Relaxed crystal structures

Hg4BeTe5 (I-4), relaxed in r2SCAN+rVV10:
{"group": "I-4", "cell": {"a": 9.996, "c": 6.358}, "sites": [["Hg", "8g", 0.1012, 0.29, 0.499], ["Be", "2a", 0, 0, 0], ["Te", "2c", 0, 0.5, 0.25], ["Te", "8g", 0.0873, 0.8168, 0.782]]}

MgCd3Te8 (R-3), relaxed in r2SCAN+rVV10:
{"group": "R-3", "cell": {"a": 10.132, "c": 12.294}, "sites": [["Mg", "3a", 0, 0, 0], ["Cd", "9e", 0.5, 0, 0], ["Te", "6c", 0, 0, 0.388], ["Te", "18f", 0.9025, 0.3134, 0.2075]]}

MgCdTe4 (R-3), relaxed in r2SCAN+rVV10:
{"group": "R-3", "cell": {"a": 10.071, "c": 24.67}, "sites": [["Mg", "3a", 0, 0, 0], ["Mg", "9e", 0.5, 0, 0], ["Cd", "3b", 0, 0, 0.5], ["Cd", "9d", 0.5, 0, 0.5], ["Te", "6c", 0, 0, 0.1945], ["Te", "6c", 0, 0, 0.6934], ["Te", "18f", 0.0908, 0.6819, 0.1002], ["Te", "18f", 0.0933, 0.6861, 0.6041]]}

MgCd7Te16 (R-3), relaxed in r2SCAN+rVV10:
{"group": "R-3", "cell": {"a": 10.143, "c": 24.737}, "sites": [["Mg", "3a", 0, 0, 0], ["Cd", "9e", 0.5, 0, 0], ["Cd", "3b", 0, 0, 0.5], ["Cd", "9d", 0.5, 0, 0.5], ["Te", "6c", 0, 0, 0.1945], ["Te", "6c", 0, 0, 0.6941], ["Te", "18f", 0.0926, 0.6858, 0.1022], ["Te", "18f", 0.0974, 0.6859, 0.6033]]}

CaCd7Te16 (R-3), relaxed in r2SCAN+rVV10:
{"group": "R-3", "cell": {"a": 10.217, "c": 24.983}, "sites": [["Ca", "3a", 0, 0, 0], ["Cd", "9e", 0.5, 0, 0], ["Cd", "3b", 0, 0, 0.5], ["Cd", "9d", 0.5, 0, 0.5], ["Te", "6c", 0, 0, 0.194], ["Te", "6c", 0, 0, 0.6953], ["Te", "18f", 0.0933, 0.6857, 0.1016], ["Te", "18f", 0.0845, 0.685, 0.5998]]}

MgCd7Te16 (P-1), relaxed in r2SCAN+rVV10:
{"group": "P-1", "cell": {"a": 10.138, "b": 10.114, "c": 7.168, "alpha": 90.23, "beta": 90.01, "gamma": 89.88}, "sites": [["Mg", "1a", 0, 0, 0], ["Cd", "1e", 0.5, 0.5, 0], ["Cd", "1c", 0, 0.5, 0], ["Cd", "1d", 0.5, 0, 0], ["Cd", "2i", 0.2496, 0.2491, 0.501], ["Cd", "2i", 0.751, 0.2478, 0.4993], ["Te", "2i", 0, 0.3887, 0.3883], ["Te", "2i", 0.4999, 0.8886, 0.3889], ["Te", "2i", 0.2454, 0.8641, 0.8926], ["Te", "2i", 0.7505, 0.3608, 0.8902], ["Te", "2i", 0.8627, 0.7556, 0.1095], ["Te", "2i", 0.3606, 0.2504, 0.1111], ["Te", "2i", 0.892, 0.0004, 0.6176], ["Te", "2i", 0.3889, 0.5015, 0.6113]]}

MgCd7Te16 (P-1), relaxed in r2SCAN:
{"group": "P-1", "cell": {"a": 10.195, "b": 10.173, "c": 7.21, "alpha": 90.22, "beta": 90.01, "gamma": 89.9}, "sites": [["Mg", "1a", 0, 0, 0], ["Cd", "1e", 0.5, 0.5, 0], ["Cd", "1c", 0, 0.5, 0], ["Cd", "1d", 0.5, 0, 0], ["Cd", "2i", 0.2496, 0.2489, 0.5007], ["Cd", "2i", 0.751, 0.248, 0.4994], ["Te", "2i", 0, 0.3893, 0.389], ["Te", "2i", 0.4999, 0.8892, 0.3896], ["Te", "2i", 0.2452, 0.8635, 0.8931], ["Te", "2i", 0.7507, 0.3602, 0.8909], ["Te", "2i", 0.8621, 0.7557, 0.1091], ["Te", "2i", 0.36, 0.2502, 0.1102], ["Te", "2i", 0.8925, 0.0005, 0.6169], ["Te", "2i", 0.3896, 0.5013, 0.6107]]}

MgCd7Te16 (P-4), relaxed in r2SCAN+rVV10:
{"group": "P-4", "cell": {"a": 12.585, "c": 5.038}, "sites": [["Mg", "1a", 0, 0, 0], ["Cd", "1c", 0.5, 0.5, 0], ["Cd", "2g", 0, 0.5, 0.0027], ["Cd", "4h", 0.2504, 0.2507, 0.0032], ["Te", "4h", 0.0778, 0.3279, 0.3153], ["Te", "4h", 0.5785, 0.3283, 0.3134], ["Te", "4h", 0.0782, 0.829, 0.3065], ["Te", "4h", 0.5774, 0.8285, 0.3131]]}

MgCd7Te16 (P-1), relaxed in r2SCAN+rVV10:
{"group": "P-1", "cell": {"a": 7.162, "b": 7.161, "c": 14.322, "alpha": 90.17, "beta": 90.13, "gamma": 90.15}, "sites": [["Mg", "1a", 0, 0, 0], ["Cd", "1b", 0, 0, 0.5], ["Cd", "1e", 0.5, 0.5, 0], ["Cd", "1h", 0.5, 0.5, 0.5], ["Cd", "2i", 0.4982, -0.0008, 0.2484], ["Cd", "2i", -0.0031, 0.4997, 0.2488], ["Te", "2i", 0.3866, 0.3887, 0.1937], ["Te", "2i", 0.3907, 0.3883, 0.6949], ["Te", "2i", 0.1099, 0.6179, 0.9468], ["Te", "2i", 0.1112, 0.6111, 0.4445], ["Te", "2i", 0.6179, 0.8928, 0.0543], ["Te", "2i", 0.6113, 0.8897, 0.556], ["Te", "2i", 0.894, 0.1105, 0.8094], ["Te", "2i", 0.8885, 0.1105, 0.3053]]}
